Relaxed structures: In0.1875Ga0.8125As0.6875Sb0.3125/Al0.5Ga0.5As0.4375Sb0.5625 on InP(001)

Each layer is strained to the substrate's lattice, and an alloy is one quasirandom cell.

A superlattice of the two layers (Al12As29Ga32In4Sb19), relaxed in r2SCAN:
96
Lattice="8.3226 0 0 0 8.3226 0 0 0 35.4921" pbc="T T T"
Ga 4.103 8.231 0.748
In 0.083 0.004 0.793
Ga 4.15 4.237 0.768
Ga 0.008 4.158 0.853
As 2.116 4.175 2.22
As 6.206 4.167 2.214
As 2.197 8.306 2.301
Sb 6.152 8.32 2.348
Ga 2.148 2.096 3.644
Ga 6.182 2.211 3.749
Ga 6.221 6.113 3.725
Ga 2.117 6.224 3.653
As 0.032 2.173 4.995
As 0.016 6.151 4.996
As 4.157 6.221 5.1
As 4.131 2.096 5.18
Ga 0.074 4.171 6.438
Ga 4.075 4.204 6.498
In 8.3 8.316 6.504
Ga 4.171 8.269 6.562
As 2.062 4.273 7.87
Sb 6.242 4.166 7.982
As 2.151 8.201 7.985
As 6.166 8.296 8.08
In 2.117 2.124 9.34
Ga 2.03 6.183 9.434
Ga 6.187 2.003 9.486
Ga 6.299 6.293 9.556
As 0.042 6.146 10.927
Sb 8.273 2.165 11.015
Sb 4.123 6.225 11.064
Sb 4.185 2.1 11.157
In 0.128 8.206 12.527
Ga 8.316 4.266 12.583
Ga 4.18 4.193 12.728
Ga 4.036 8.302 12.651
As 2.057 4.19 14.052
As 6.278 4.212 14.081
Sb 6.189 8.3 14.1
As 2.138 8.312 14.185
Ga 2.069 2.126 15.497
Ga 6.274 2.177 15.516
Ga 2.094 6.212 15.52
Ga 6.237 6.17 15.58
As 0.004 2.099 16.928
As 4.174 2.118 16.871
As 0.01 6.241 16.908
As 4.158 6.21 16.925
Ga 4.167 0.013 18.257
Ga 4.21 4.149 18.287
Ga 8.274 4.189 18.29
Al 0.001 8.31 18.301
As 6.234 4.188 19.701
As 2.099 8.304 19.681
As 6.231 8.31 19.67
Sb 2.087 4.167 19.813
Al 6.247 2.081 21.015
Al 6.162 6.258 21.114
Ga 2.075 1.935 21.181
Al 2.187 6.39 21.255
Sb 8.276 2.027 22.71
Sb 4.204 2.051 22.668
As 4.216 6.298 22.665
Sb 8.293 6.294 22.708
Ga 4.164 4.261 24.095
Al 0.008 4.162 24.247
Al 4.27 8.231 24.219
Al 8.188 8.317 24.388
Sb 2.149 4.184 25.785
Sb 6.184 4.171 25.769
Sb 2.125 8.308 25.787
As 6.169 8.303 25.785
Ga 6.133 1.974 27.254
Al 6.134 6.356 27.277
Ga 2.2 2.079 27.364
Ga 2.187 6.25 27.396
As 4.207 2.037 28.795
Sb 8.289 2.043 28.808
As 4.205 6.286 28.803
Sb 8.291 6.286 28.808
Ga 4.266 4.159 30.11
Ga 4.166 0.001 30.269
Ga 8.181 4.177 30.323
Al 0 8.308 30.478
Sb 2.138 4.18 31.643
As 6.144 4.186 31.72
As 2.14 8.304 31.766
As 6.183 8.3 31.768
Ga 2.132 2.037 33.135
Al 6.185 2.096 33.072
Al 6.095 6.231 33.185
Al 2.224 6.299 33.232
Sb 8.317 2.175 34.619
Sb 8.316 6.144 34.635
Sb 4.162 2.072 34.754
As 4.162 6.239 34.762
